Relaxed structures: I41/amd TiO2(101) on R-3 MgTiO3(01-12)

3 cells of TiO2(101) on 2 of MgTiO3(01-12), with [13-1] along [20-2-1]; the film is strained by −1.5% and −4.1% in the plane and +3.1% along its normal. The learned potential PET-MAD placed the film on the substrate, for up to three pairs of terminations. DFT then relaxed up to 6 Å on each side of the interface, with the rest of the substrate held and the rest of the film rigid, and the same atoms of each slab alone.

The interface (20 Mg, 132 O and 56 Ti atoms), relaxed in r2SCAN+rVV10:
208
Lattice="5.0446 5.4458 0 -5.0446 5.4458 0 0 0 53.76" pbc="T T F"
O -0.706 3.89 7.449
O -0.706 9.336 7.449
O -1.606 6.54 7.574
O 3.439 6.54 7.574
Mg -2.391 2.95 7.879
Mg 2.654 2.95 7.879
Ti -0.189 5.525 7.974
Ti 4.856 5.525 7.974
O 1.063 1.642 8.444
O 1.063 7.088 8.444
O -3.46 4.521 8.596
O 1.584 4.521 8.596
Mg 0.066 3.153 9.339
Ti -2.629 6.004 9.327
Ti 2.415 6.004 9.327
Mg 0.066 8.599 9.339
O -0.841 5.251 9.696
O 4.203 5.251 9.696
O -1.806 2.476 9.819
O -1.806 7.921 9.819
O -3.236 6.109 11.082
O 1.809 6.109 11.082
O 0.849 3.347 11.219
O 0.849 8.793 11.219
Mg -0.004 5.286 11.535
Ti -2.51 8.041 11.515
Ti 2.535 8.041 11.515
Mg -0.004 10.732 11.535
O -0.984 1.432 12.341
O -1.534 3.998 12.255
O 3.511 3.998 12.255
O -0.984 6.878 12.341
Ti 0 2.844 13.071
Mg -2.522 5.576 13.065
Mg 2.522 5.576 13.065
Ti 0 8.29 13.071
O 1.68 2.078 13.36
O 1.68 7.523 13.36
O -4.348 4.775 13.475
O 0.697 4.775 13.475
O -0.697 2.989 14.8
O -0.697 8.435 14.8
O -1.68 5.687 14.915
O 3.364 5.687 14.915
Ti 0 4.92 15.204
Mg -2.522 7.634 15.21
Mg 2.522 7.634 15.21
Ti 0 10.366 15.204
O -4.061 6.332 15.935
O 0.984 6.332 15.935
O 1.538 3.769 16.032
O 1.538 9.215 16.032
Mg 0 2.467 16.757
Ti -2.522 5.181 16.763
Ti 2.522 5.181 16.763
Mg 0 7.913 16.757
O -0.842 4.414 17.052
O -0.842 9.86 17.052
O -1.826 7.112 17.167
O 3.219 7.112 17.167
O -3.219 5.325 18.492
O 1.826 5.325 18.492
O 0.842 2.578 18.607
O 0.842 8.023 18.607
Mg 0 4.525 18.901
Ti -2.522 7.257 18.895
Ti 2.522 7.257 18.895
Mg 0 9.97 18.901
O -1.538 3.212 19.647
O -1.546 8.666 19.602
O -0.998 6.091 19.717
O 4.073 6.112 19.741
Mg 2.512 4.796 20.414
Ti 0.013 7.495 20.424
Ti -0.015 2.064 20.495
Mg -2.514 4.813 20.487
O 1.688 6.729 20.724
O -3.377 6.775 20.78
O 0.717 9.421 20.826
O 0.675 4.029 20.896
O -0.709 7.638 22.09
O -0.723 2.249 22.245
O 3.349 4.905 22.249
O -1.701 4.911 22.406
Ti -0.056 9.547 22.527
Ti 0.028 4.168 22.604
Mg 2.521 6.812 22.585
Mg -2.515 6.909 22.673
O 1.003 5.549 23.331
O -4.104 5.554 23.327
O 1.559 8.383 23.375
O 1.425 3.026 23.478
Ti -2.723 4.412 24.105
Ti 2.637 4.366 24.136
O -0.801 8.962 24.194
Mg -0.045 1.704 24.258
Mg 0.136 7.096 24.341
O 3.278 6.132 24.654
O -1.838 6.58 24.678
O -1.116 3.762 24.807
O -3.513 4.183 25.853
O 0.958 1.767 25.966
O 2.577 3.967 26.004
O 1.008 6.241 26.021
Ti -2.287 7.406 26.28
Ti 2.767 5.831 26.552
Ti -1.804 3.925 26.681
O -1.649 2.121 26.939
O -1.69 5.771 27.115
O -0.481 7.875 27.192
O 4.61 5.549 27.394
O -0.05 3.974 27.5
Ti 0.383 9.41 27.589
Ti 0.186 2.051 27.678
Ti 0.108 5.923 27.653
O 1.966 2.153 28.25
O -2.962 3.843 28.317
O 1.971 5.713 28.287
O -0.065 9.356 29.531
O -0.122 1.978 29.558
O -0.107 5.981 29.561
Ti 1.728 2.11 30.179
Ti -3.335 3.922 30.232
Ti 1.72 5.748 30.214
O 2.115 3.931 30.32
O -2.885 5.735 30.309
O 2.157 7.559 30.372
O -1.438 3.936 31.027
O 3.52 5.73 31.111
O -1.553 7.573 31.134
Ti -1.059 2.114 31.218
Ti -1.059 5.745 31.218
Ti -1.059 9.375 31.218
O 0.726 2.102 31.909
O 0.726 5.733 31.909
O 0.726 9.363 31.909
O -1.444 2.127 33.158
O 3.601 3.943 33.158
O -1.444 5.758 33.158
Ti 0.34 2.116 33.846
Ti 0.34 5.746 33.846
Ti 0.34 9.377 33.846
O 0.77 3.931 33.975
O -4.275 5.746 33.975
O 0.77 7.561 33.975
O -2.865 3.93 34.72
O 2.179 5.745 34.72
O -2.865 7.561 34.72
Ti 2.608 3.929 34.844
Ti -2.437 5.745 34.844
Ti 2.608 7.56 34.844
O -0.652 2.102 35.535
O -0.652 5.733 35.535
O -0.652 9.363 35.535
O 2.223 3.943 36.785
O -2.822 5.758 36.785
O 2.223 7.573 36.785
Ti -1.038 2.116 37.472
Ti -1.039 5.746 37.472
Ti -1.038 9.377 37.472
O -0.609 3.931 37.601
O 4.436 5.746 37.601
O -0.609 7.561 37.601
O 0.801 2.115 38.346
O 0.801 5.745 38.346
O 0.801 9.376 38.346
Ti 1.23 3.929 38.471
Ti -3.815 5.745 38.471
Ti 1.23 7.56 38.471
O 3.014 3.917 39.162
O -2.03 5.733 39.162
O 3.014 7.548 39.162
O 0.845 3.943 40.411
O -4.2 5.758 40.411
O 0.845 7.573 40.411
Ti 2.628 3.931 41.099
Ti -2.417 5.746 41.099
Ti 2.628 7.562 41.099
O -1.987 3.931 41.228
O 3.058 5.746 41.228
O -1.987 7.561 41.228
O -0.575 2.117 41.973
O -0.575 5.747 41.973
O -0.575 9.378 41.973
Ti -0.117 0.301 42.056
Ti -0.117 3.931 42.056
Ti -0.117 7.562 42.056
O 1.625 3.929 42.774
O -3.42 5.744 42.774
O 1.625 7.56 42.774
O -0.55 3.93 44.005
O 4.494 5.745 44.005
O -0.55 7.56 44.005
O 1.757 2.114 44.767
O -3.288 3.929 44.767
Ti 1.281 3.929 44.832
Ti -3.764 5.745 44.832
O 1.757 5.745 44.767
Ti 1.281 7.56 44.832
Ti -1.425 3.93 45.575
Ti 3.619 5.745 45.575
Ti -1.425 7.56 45.575
O 3.061 3.93 45.881
O -1.984 5.746 45.881
O 3.061 7.561 45.881
O 0.221 0.3 46.338
O 0.221 3.931 46.338
O 0.221 7.561 46.338

The strained slab of I41/amd TiO2(101) alone (72 O and 36 Ti atoms), relaxed in r2SCAN+rVV10:
108
Lattice="5.0446 5.4458 0 -5.0446 5.4458 0 0 0 33.6" pbc="T T F"
O 1.344 2.123 6.614
O 1.344 5.754 6.614
O 1.344 9.385 6.614
O -1.502 2.122 7.095
O 3.543 3.937 7.094
O -1.502 5.752 7.095
Ti -2.067 3.937 7.381
Ti 2.977 5.752 7.381
Ti -2.067 7.567 7.381
Ti 0.28 2.122 8.123
Ti 0.28 5.753 8.124
Ti 0.28 9.383 8.123
O -0.183 0.307 8.186
O -0.183 3.937 8.186
O -0.183 7.568 8.186
O -2.935 3.934 8.952
O 2.109 5.749 8.952
O -2.936 7.565 8.952
O -0.073 2.122 10.189
O -0.073 5.752 10.189
O -0.073 9.383 10.189
Ti 1.671 2.118 10.907
Ti -3.374 3.933 10.907
Ti 1.671 5.748 10.907
O 2.144 3.933 10.963
O -2.9 5.748 10.962
O 2.144 7.563 10.962
O -1.517 3.934 11.779
O 3.527 5.749 11.78
O -1.517 7.564 11.78
Ti -1.07 2.117 11.859
Ti -1.07 5.748 11.859
Ti -1.07 9.378 11.859
O 0.714 2.105 12.55
O 0.714 5.736 12.55
O 0.714 9.366 12.55
O -1.455 2.131 13.8
O 3.589 3.946 13.8
O -1.455 5.761 13.8
Ti 0.328 2.119 14.487
Ti 0.328 5.75 14.487
Ti 0.328 9.38 14.487
O 0.758 3.934 14.616
O -4.287 5.749 14.616
O 0.758 7.564 14.616
O -2.877 3.933 15.361
O 2.167 5.748 15.361
O -2.877 7.564 15.361
Ti 2.596 3.932 15.486
Ti -2.449 5.748 15.486
Ti 2.596 7.563 15.486
O -0.664 2.105 16.177
O -0.664 5.736 16.177
O -0.664 9.366 16.177
O 2.211 3.946 17.426
O -2.834 5.761 17.426
O 2.211 7.576 17.426
Ti -1.05 2.119 18.113
Ti -1.05 5.749 18.113
Ti -1.05 9.38 18.113
O -0.62 3.934 18.242
O 4.424 5.749 18.242
O -0.62 7.564 18.242
O 0.789 2.118 18.988
O 0.789 5.748 18.988
O 0.789 9.379 18.988
Ti 1.218 3.932 19.112
Ti -3.827 5.748 19.112
Ti 1.218 7.563 19.112
O 3.002 3.92 19.803
O -2.042 5.736 19.803
O 3.002 7.551 19.803
O 0.833 3.946 21.052
O -4.212 5.761 21.052
O 0.833 7.576 21.052
Ti 2.616 3.934 21.74
Ti -2.429 5.75 21.74
Ti 2.616 7.565 21.74
O -1.999 3.934 21.869
O 3.046 5.749 21.869
O -1.999 7.564 21.869
O -0.587 2.12 22.615
O -0.587 5.751 22.615
O -0.587 9.381 22.615
Ti -0.129 0.304 22.697
Ti -0.129 3.934 22.697
Ti -0.129 7.565 22.697
O 1.613 3.932 23.415
O -3.431 5.747 23.415
O 1.613 7.563 23.415
O -0.562 3.933 24.646
O 4.482 5.748 24.646
O -0.562 7.563 24.646
O 1.745 2.117 25.409
O -3.3 3.932 25.409
O 1.745 5.748 25.409
Ti 1.269 3.932 25.474
Ti -3.776 5.748 25.474
Ti 1.269 7.563 25.474
Ti -1.437 3.933 26.216
Ti 3.608 5.748 26.216
Ti -1.437 7.563 26.216
O 3.049 3.933 26.523
O -1.996 5.749 26.523
O 3.049 7.564 26.523
O 0.209 0.303 26.979
O 0.209 3.934 26.979
O 0.209 7.565 26.979
